Relaxed surfaces of PdO (P42/mmc)

Miller indices refer to the conventional cell with roughly a = 3.0 Å, c = 5.3 Å. A slab's termination, or an adsorbate's site, needn't be the most stable one. Unless it was free, the lattice is the bulk crystal's, which may come from another functional.

A (101) slab (12 O and 12 Pd atoms), relaxed in r2SCAN:
24
Lattice="3.0538 0 0 0 6.1728 0 0 0 28.8765" pbc="T T F"
O 0 3.471 7.192
Pd 0 1.626 7.793
Pd 1.527 4.602 7.854
O 0 5.83 8.443
O 0 1.982 9.837
Pd 0 0.06 10.442
Pd 1.527 3.151 10.475
O 0 4.318 11.123
O 0 0.471 12.445
Pd 1.527 1.635 13.113
Pd 0 4.727 13.111
O 0 2.804 13.776
O 0 5.139 15.1
Pd 1.527 0.136 15.763
Pd 0 3.216 15.766
O 0 1.3 16.432
O 0 3.625 17.753
Pd 0 1.71 18.434
Pd 1.527 4.792 18.401
O 0 5.961 19.039
O 0 2.114 20.433
Pd 1.527 3.341 21.023
Pd 0 0.144 21.083
O 0 4.472 21.684

A (100) slab (20 O and 20 Pd atoms), relaxed in r2SCAN:
40
Lattice="3.0538 0 0 0 10.7291 0 0 0 29.5489" pbc="T T F"
O 0 4.059 7.233
O 0 6.67 7.233
Pd 1.527 5.365 7.324
Pd 0 2.724 8.623
Pd 0 8.005 8.623
Pd 1.527 0 10.182
O 0 1.339 10.163
O 0 9.39 10.163
O 0 4.037 10.259
Pd 1.527 5.365 10.266
O 0 6.692 10.259
Pd 0 2.665 11.718
Pd 0 8.064 11.718
O 0 4.019 13.249
O 0 6.71 13.249
Pd 1.527 0 13.251
O 0 1.335 13.25
Pd 1.527 5.365 13.254
O 0 9.394 13.25
Pd 0 2.682 14.774
Pd 0 8.047 14.774
Pd 1.527 0 16.295
O 0 1.346 16.299
O 0 4.029 16.298
Pd 1.527 5.365 16.298
O 0 6.7 16.298
O 0 9.383 16.299
Pd 0 2.7 17.831
Pd 0 8.029 17.831
Pd 1.527 0 19.282
O 0 1.328 19.29
O 0 9.401 19.29
O 0 4.025 19.386
Pd 1.527 5.365 19.367
O 0 6.704 19.386
Pd 0 2.64 20.926
Pd 0 8.089 20.926
Pd 1.527 0 22.225
O 0 1.306 22.316
O 0 9.424 22.316

A (201) slab (28 O and 28 Pd atoms), relaxed in r2SCAN:
56
Lattice="3.0538 0 0 0 22.3104 0 0 0 24.5599" pbc="T T F"
Pd 0 1.939 7.132
O 0 8.979 7.537
O 0 20.026 7.641
Pd 1.527 10.212 7.987
Pd 1.527 21.263 8.047
O 0 11.476 8.243
O 0 0.259 8.36
Pd 0 7.335 8.535
Pd 0 18.412 8.711
O 0 2.989 8.994
O 0 14.23 8.975
Pd 1.527 4.276 9.354
Pd 1.527 15.42 9.475
O 0 5.587 9.653
O 0 16.719 9.846
Pd 0 12.504 9.917
Pd 0 1.283 10.11
O 0 8.18 10.443
O 0 19.318 10.604
Pd 1.527 9.481 10.773
Pd 1.527 20.611 10.938
O 0 10.787 11.073
O 0 21.914 11.256
Pd 0 6.462 11.49
Pd 0 17.598 11.677
O 0 13.39 11.801
O 0 2.2 11.934
Pd 1.527 3.488 12.28
Pd 1.527 14.643 12.28
O 0 4.775 12.626
O 0 15.896 12.759
Pd 0 11.687 12.883
Pd 0 0.513 13.07
O 0 7.371 13.303
O 0 18.499 13.487
Pd 1.527 8.675 13.622
Pd 1.527 19.804 13.787
O 0 9.967 13.956
O 0 21.106 14.117
Pd 0 5.692 14.45
Pd 0 16.782 14.643
O 0 12.567 14.714
O 0 1.389 14.907
Pd 1.527 13.865 15.085
Pd 1.527 2.699 15.205
O 0 3.986 15.566
O 0 15.056 15.585
Pd 0 10.873 15.849
Pd 0 21.951 16.025
O 0 6.717 16.2
O 0 17.809 16.317
Pd 1.527 8.022 16.513
Pd 1.527 19.073 16.573
O 0 9.26 16.919
O 0 20.307 17.023
Pd 0 5.036 17.428
